Relaxed crystal structures

La2Ni5H8 (P321), relaxed in PBEsol:
{"group": "P321", "cell": {"a": 4.357, "c": 9.005}, "sites": [["La", "2c", 0, 0, 0.2292], ["Ni", "2d", "1/3", "2/3", 0.0001], ["Ni", "3f", 0.3475, 0, 0.5], ["H", "6g", 0.5008, -0.0001, 0.115], ["H", "2d", "1/3", "2/3", 0.6023]]}

La2Ni5H8 (P31m), relaxed in r2SCAN:
{"group": "P31m", "cell": {"a": 4.388, "c": 9.206}, "sites": [["La", "1a", 0, 0, 0.2346], ["La", "1a", 0, 0, 0.7816], ["Ni", "2b", "1/3", "2/3", 0.0086], ["Ni", "3c", 0.3386, 0, 0.5121], ["H", "3c", 0.501, 0, 0.1202], ["H", "3c", 0.5004, 0, 0.897], ["H", "2b", "1/3", "2/3", 0.6003]]}

La3Ni10H17 (P-31m), relaxed in PBEsol:
{"group": "P-31m", "cell": {"a": 4.389, "c": 15.366}, "sites": [["La", "1a", 0, 0, 0], ["La", "2e", 0, 0, 0.2733], ["Ni", "4h", "1/3", "2/3", 0.1407], ["Ni", "6k", 0.3388, 0, 0.4321], ["H", "6k", 0.5003, 0, 0.074], ["H", "6k", 0.4997, 0, 0.2075], ["H", "4h", "1/3", "2/3", 0.3749], ["H", "1b", 0, 0, 0.5]]}
